Relaxed surfaces of Ir6B3Sn2Cd (P-62m)

Miller indices refer to the conventional cell with roughly a = 5.6 Å, c = 13.1 Å. A slab's termination, or an adsorbate's site, needn't be the most stable one. Unless it was free, the lattice is the bulk crystal's, which may come from another functional.

A (0001) slab (6 B, 2 Cd, 12 Ir and 4 Sn atoms), relaxed in r2SCAN with the first 12 atoms held:
24
Lattice="5.6293 0 0 -2.8147 4.8751 0 0 0 25.8988" pbc="T T F"
Cd 0 0 10.593
Ir 2.769 0 10.778
Ir -1.384 2.398 10.778
Ir 1.43 2.477 10.778
B 2.815 1.625 12.198
B 0 3.25 12.198
Ir 2.769 0 13.619
Ir -1.384 2.398 13.619
Ir 1.43 2.477 13.619
Cd 0 0 13.803
B 2.815 1.625 15.121
B 0 3.25 15.121
Sn 0 0 7.257
Ir 2.624 0 7.962
Ir -1.312 2.273 7.962
Ir 1.503 2.603 7.962
B 2.815 1.625 9.215
B 0 3.25 9.215
Ir 2.56 0 16.479
Ir -1.28 2.217 16.479
Ir 1.535 2.658 16.479
Sn 0 0 17.005
Sn 2.815 1.625 18.813
Sn 0 3.25 18.813

A (0001) slab (6 B, 2 Cd, 12 Ir and 4 Sn atoms), relaxed in r2SCAN with the first 12 atoms held:
24
Lattice="5.6293 0 0 -2.8147 4.8751 0 0 0 25.8988" pbc="T T F"
Sn 0 0 6.007
Ir 2.624 0 6.712
Ir -1.312 2.273 6.712
Ir 1.503 2.603 6.712
B 2.815 1.625 7.965
B 0 3.25 7.965
Cd 0 0 9.343
Ir 2.769 0 9.528
Ir -1.384 2.398 9.528
Ir 1.43 2.477 9.528
B 2.815 1.625 10.948
B 0 3.25 10.948
Ir 2.754 0 12.374
Ir -1.377 2.385 12.374
Ir 1.438 2.49 12.374
Cd 0 0 12.462
B 2.815 1.625 13.877
B 0 3.25 13.877
Ir 2.563 0 15.239
Ir -1.281 2.22 15.239
Ir 1.533 2.656 15.239
Sn 0 0 15.7
Sn 2.815 1.625 17.568
Sn 0 3.25 17.568

A (0001) slab with H added as an adsorbate (18 B, 6 Cd, 1 H, 36 Ir and 12 Sn atoms), relaxed in r2SCAN with the first 36 atoms held:
73
Lattice="0 9.7503 0 -8.444 4.8751 0 0 0 25.8988" pbc="T T F"
Sn -2.815 1.625 5.836
Sn -5.629 3.25 5.836
Sn 0 3.25 5.836
Sn -5.629 6.5 5.836
Sn 0 6.5 5.836
Sn -2.815 8.125 5.836
Sn 0 0 7.643
Sn -2.815 4.875 7.643
Sn -5.629 9.75 7.643
Ir -1.28 2.217 8.17
Ir -4.095 2.658 8.17
Ir -5.884 4.875 8.17
Ir -0.255 4.875 8.17
Ir -4.095 7.092 8.17
Ir -6.909 7.533 8.17
Ir -1.28 7.533 8.17
Ir -3.07 9.75 8.17
Ir -6.909 11.967 8.17
B -2.815 1.625 9.528
B -5.629 3.25 9.528
B 0 3.25 9.528
B -5.629 6.5 9.528
B 0 6.5 9.528
B -2.815 8.125 9.528
Cd 0 0 10.846
Cd -2.815 4.875 10.846
Cd -5.629 9.75 10.846
Ir -1.384 2.398 11.03
Ir -4.199 2.477 11.03
Ir -5.675 4.875 11.03
Ir -0.046 4.875 11.03
Ir -4.199 7.273 11.03
Ir -7.014 7.352 11.03
Ir -1.384 7.352 11.03
Ir -2.86 9.75 11.03
Ir -7.014 12.148 11.03
B -2.814 1.631 12.469
B -5.625 3.254 12.469
B -0.003 3.255 12.464
B -5.624 6.5 12.464
B 0 6.495 12.467
B -2.819 8.122 12.467
Ir -1.388 2.408 13.864
Ir -4.209 2.459 13.867
Ir -5.665 4.877 13.864
Ir -0.039 4.874 13.86
Ir -7.025 7.333 13.876
Ir -4.204 7.279 13.86
Ir -1.391 7.341 13.857
Ir -2.843 9.752 13.861
Ir -7.021 12.164 13.861
Cd -2.818 4.869 14.079
Cd -5.634 9.742 14.066
Cd -0.001 9.749 14.08
B -5.672 6.514 15.436
B -8.411 8.095 15.436
B -2.813 8.132 15.422
B -8.439 11.38 15.422
B -2.812 11.369 15.439
B -5.636 13 15.439
Ir -1.302 2.268 16.68
Ir -4.129 2.598 16.683
Ir -5.829 4.882 16.68
Ir -0.2 4.879 16.656
Ir -4.118 7.142 16.656
Ir -1.339 7.431 16.677
Ir -6.88 7.584 16.745
Ir -2.974 9.742 16.697
Ir -6.965 12.046 16.697
Sn -2.807 4.889 17.412
Sn -0.048 9.667 17.423
Sn -5.58 9.836 17.412
H -6.979 7.412 18.338

A (0001) slab with H added as an adsorbate (18 B, 6 Cd, 1 H, 36 Ir and 12 Sn atoms), relaxed in r2SCAN with the first 36 atoms held:
73
Lattice="0 9.7503 0 -8.444 4.8751 0 0 0 25.8988" pbc="T T F"
Sn -2.815 1.625 5.836
Sn -5.629 3.25 5.836
Sn 0 3.25 5.836
Sn -5.629 6.5 5.836
Sn 0 6.5 5.836
Sn -2.815 8.125 5.836
Sn 0 0 7.643
Sn -2.815 4.875 7.643
Sn -5.629 9.75 7.643
Ir -1.28 2.217 8.17
Ir -4.095 2.658 8.17
Ir -5.884 4.875 8.17
Ir -0.255 4.875 8.17
Ir -4.095 7.092 8.17
Ir -6.909 7.533 8.17
Ir -1.28 7.533 8.17
Ir -3.07 9.75 8.17
Ir -6.909 11.967 8.17
B -2.815 1.625 9.528
B -5.629 3.25 9.528
B 0 3.25 9.528
B -5.629 6.5 9.528
B 0 6.5 9.528
B -2.815 8.125 9.528
Cd 0 0 10.846
Cd -2.815 4.875 10.846
Cd -5.629 9.75 10.846
Ir -1.384 2.398 11.03
Ir -4.199 2.477 11.03
Ir -5.675 4.875 11.03
Ir -0.046 4.875 11.03
Ir -4.199 7.273 11.03
Ir -7.014 7.352 11.03
Ir -1.384 7.352 11.03
Ir -2.86 9.75 11.03
Ir -7.014 12.148 11.03
B -2.815 1.626 12.461
B -5.63 6.5 12.466
B 0 6.5 12.468
B -8.438 8.132 12.464
B -2.812 8.117 12.464
B -5.639 13.003 12.464
Ir -1.388 2.407 13.86
Ir -4.207 2.471 13.861
Ir -5.655 4.875 13.857
Ir -0.031 4.876 13.87
Ir -7.026 7.335 13.859
Ir -4.209 7.291 13.858
Ir -1.391 7.339 13.869
Ir -2.852 9.747 13.862
Ir -7.023 12.161 13.87
Cd -2.813 4.875 14.062
Cd -0.002 9.749 14.064
Cd -5.631 9.752 14.066
B -2.818 1.626 15.384
B -0.019 3.25 15.44
B -5.629 6.502 15.422
B -2.802 8.142 15.438
B -5.623 12.981 15.439
B 0 6.501 15.451
Ir -1.311 2.2 16.694
Ir -4.055 2.653 16.7
Ir -5.735 4.874 16.676
Ir -0.185 4.867 16.696
Ir -4.165 7.222 16.677
Ir -6.984 7.407 16.68
Ir -1.321 7.483 16.696
Ir -3.082 9.792 16.698
Ir -6.936 12.033 16.698
Sn -8.336 4.837 17.414
Sn -2.826 4.994 17.416
Sn -5.728 9.681 17.418
H -2.853 11.365 17.777

A (0001) slab with H added as an adsorbate (18 B, 6 Cd, 1 H, 36 Ir and 12 Sn atoms), relaxed in r2SCAN with the first 36 atoms held:
73
Lattice="0 9.7503 0 -8.444 4.8751 0 0 0 25.8988" pbc="T T F"
Sn -2.815 1.625 5.836
Sn -5.629 3.25 5.836
Sn 0 3.25 5.836
Sn -5.629 6.5 5.836
Sn 0 6.5 5.836
Sn -2.815 8.125 5.836
Sn 0 0 7.643
Sn -2.815 4.875 7.643
Sn -5.629 9.75 7.643
Ir -1.28 2.217 8.17
Ir -4.095 2.658 8.17
Ir -5.884 4.875 8.17
Ir -0.255 4.875 8.17
Ir -4.095 7.092 8.17
Ir -6.909 7.533 8.17
Ir -1.28 7.533 8.17
Ir -3.07 9.75 8.17
Ir -6.909 11.967 8.17
B -2.815 1.625 9.528
B -5.629 3.25 9.528
B 0 3.25 9.528
B -5.629 6.5 9.528
B 0 6.5 9.528
B -2.815 8.125 9.528
Cd 0 0 10.846
Cd -2.815 4.875 10.846
Cd -5.629 9.75 10.846
Ir -1.384 2.398 11.03
Ir -4.199 2.477 11.03
Ir -5.675 4.875 11.03
Ir -0.046 4.875 11.03
Ir -4.199 7.273 11.03
Ir -7.014 7.352 11.03
Ir -1.384 7.352 11.03
Ir -2.86 9.75 11.03
Ir -7.014 12.148 11.03
B -5.633 6.503 12.466
B -8.439 8.133 12.463
B -2.813 8.121 12.466
B -8.441 11.381 12.467
B -2.818 11.372 12.461
B -5.634 13 12.466
Ir -1.388 2.415 13.862
Ir -4.202 2.474 13.868
Ir -5.655 4.874 13.862
Ir -0.032 4.878 13.871
Ir -7.024 7.337 13.852
Ir -4.209 7.295 13.86
Ir -1.391 7.337 13.867
Ir -2.846 9.756 13.85
Ir -7.02 12.161 13.868
Cd -0.001 0 14.072
Cd -2.814 4.878 14.075
Cd -5.629 9.754 14.055
B -2.807 1.636 15.406
B -5.613 3.243 15.444
B -0.039 3.273 15.436
B -5.639 6.493 15.421
B -2.819 8.13 15.428
B -0.001 6.497 15.452
Ir -1.285 2.151 16.715
Ir -4.058 2.631 16.71
Ir -5.761 4.875 16.689
Ir -0.21 4.864 16.702
Ir -4.196 7.239 16.681
Ir -6.996 7.419 16.661
Ir -1.331 7.467 16.692
Ir -3.033 9.754 16.654
Ir -6.928 12.024 16.69
Sn -2.864 5.062 17.43
Sn -5.678 9.692 17.398
Sn -8.361 14.559 17.438
H -2.524 2.368 17.873

A (0001) slab with S added as an adsorbate (18 B, 6 Cd, 36 Ir, 1 S and 12 Sn atoms), relaxed in r2SCAN with the first 36 atoms held:
73
Lattice="0 9.7503 0 -8.444 4.8751 0 0 0 25.8988" pbc="T T F"
Sn -2.815 1.625 5.836
Sn -5.629 3.25 5.836
Sn 0 3.25 5.836
Sn -5.629 6.5 5.836
Sn 0 6.5 5.836
Sn -2.815 8.125 5.836
Sn 0 0 7.643
Sn -2.815 4.875 7.643
Sn -5.629 9.75 7.643
Ir -1.28 2.217 8.17
Ir -4.095 2.658 8.17
Ir -5.884 4.875 8.17
Ir -0.255 4.875 8.17
Ir -4.095 7.092 8.17
Ir -6.909 7.533 8.17
Ir -1.28 7.533 8.17
Ir -3.07 9.75 8.17
Ir -6.909 11.967 8.17
B -2.815 1.625 9.528
B -5.629 3.25 9.528
B 0 3.25 9.528
B -5.629 6.5 9.528
B 0 6.5 9.528
B -2.815 8.125 9.528
Cd 0 0 10.846
Cd -2.815 4.875 10.846
Cd -5.629 9.75 10.846
Ir -1.384 2.398 11.03
Ir -4.199 2.477 11.03
Ir -5.675 4.875 11.03
Ir -0.046 4.875 11.03
Ir -4.199 7.273 11.03
Ir -7.014 7.352 11.03
Ir -1.384 7.352 11.03
Ir -2.86 9.75 11.03
Ir -7.014 12.148 11.03
B -2.815 1.625 12.461
B -5.629 6.5 12.469
B 0 6.5 12.47
B -8.442 8.134 12.459
B -2.808 8.119 12.459
B -5.638 12.998 12.459
Ir -5.663 4.873 13.845
Ir -7.021 7.343 13.845
Ir -4.204 7.284 13.845
Ir -1.365 2.385 13.872
Ir -4.198 2.501 13.872
Ir -0.026 4.877 13.876
Ir -1.393 7.334 13.876
Ir -2.881 9.74 13.872
Ir -7.026 12.164 13.876
Cd -2.805 4.875 14.066
Cd -0.005 9.742 14.066
Cd -5.634 9.758 14.066
B -2.815 1.625 15.341
B -0.061 3.251 15.442
B -5.629 6.5 15.393
B -2.783 8.178 15.442
B -5.6 12.947 15.442
B 0 6.5 15.468
Ir -1.284 2.084 16.711
Ir -3.978 2.721 16.711
Ir -5.683 4.881 16.656
Ir -0.175 4.854 16.71
Ir -4.2 7.263 16.656
Ir -7.005 7.357 16.656
Ir -1.338 7.475 16.71
Ir -3.183 9.82 16.711
Ir -6.931 12.047 16.71
Sn -8.255 4.782 17.404
Sn -2.828 5.085 17.404
Sn -5.804 9.633 17.404
S -2.815 1.625 18.459

A (0001) slab with S added as an adsorbate (18 B, 6 Cd, 36 Ir, 1 S and 12 Sn atoms), relaxed in r2SCAN with the first 36 atoms held:
73
Lattice="0 9.7503 0 -8.444 4.8751 0 0 0 25.8988" pbc="T T F"
Sn -2.815 1.625 5.836
Sn -5.629 3.25 5.836
Sn 0 3.25 5.836
Sn -5.629 6.5 5.836
Sn 0 6.5 5.836
Sn -2.815 8.125 5.836
Sn 0 0 7.643
Sn -2.815 4.875 7.643
Sn -5.629 9.75 7.643
Ir -1.28 2.217 8.17
Ir -4.095 2.658 8.17
Ir -5.884 4.875 8.17
Ir -0.255 4.875 8.17
Ir -4.095 7.092 8.17
Ir -6.909 7.533 8.17
Ir -1.28 7.533 8.17
Ir -3.07 9.75 8.17
Ir -6.909 11.967 8.17
B -2.815 1.625 9.528
B -5.629 3.25 9.528
B 0 3.25 9.528
B -5.629 6.5 9.528
B 0 6.5 9.528
B -2.815 8.125 9.528
Cd 0 0 10.846
Cd -2.815 4.875 10.846
Cd -5.629 9.75 10.846
Ir -1.384 2.398 11.03
Ir -4.199 2.477 11.03
Ir -5.675 4.875 11.03
Ir -0.046 4.875 11.03
Ir -4.199 7.273 11.03
Ir -7.014 7.352 11.03
Ir -1.384 7.352 11.03
Ir -2.86 9.75 11.03
Ir -7.014 12.148 11.03
B -2.817 1.631 12.466
B -0.008 3.249 12.46
B -5.632 6.499 12.463
B -0.001 6.499 12.466
B -2.817 8.12 12.465
B -5.639 12.997 12.461
Ir -4.201 2.467 13.845
Ir -0.026 4.883 13.849
Ir -4.208 7.291 13.842
Ir -1.384 2.409 13.866
Ir -5.629 4.87 13.87
Ir -1.394 7.341 13.864
Ir -7.019 7.358 13.881
Ir -2.84 9.752 13.862
Ir -7.023 12.175 13.877
Cd -2.805 4.879 14.041
Cd -5.622 9.762 14.044
Cd -8.426 4.88 14.186
B -5.677 3.282 15.433
B -5.684 6.477 15.393
B -8.417 8.078 15.426
B -2.803 8.143 15.419
B -8.44 11.367 15.428
B -2.84 11.363 15.419
Ir -4.172 2.598 16.65
Ir -4.164 7.187 16.621
Ir -1.367 2.312 16.668
Ir -0.177 4.841 16.661
Ir -5.739 4.905 16.742
Ir -1.377 7.358 16.702
Ir -3.117 9.756 16.696
Ir -6.974 12.039 16.687
Ir -6.967 7.388 16.768
Sn -2.833 4.895 17.433
Sn -5.733 9.739 17.457
Sn -0.607 9.673 17.677
S -6.868 5.825 18.529
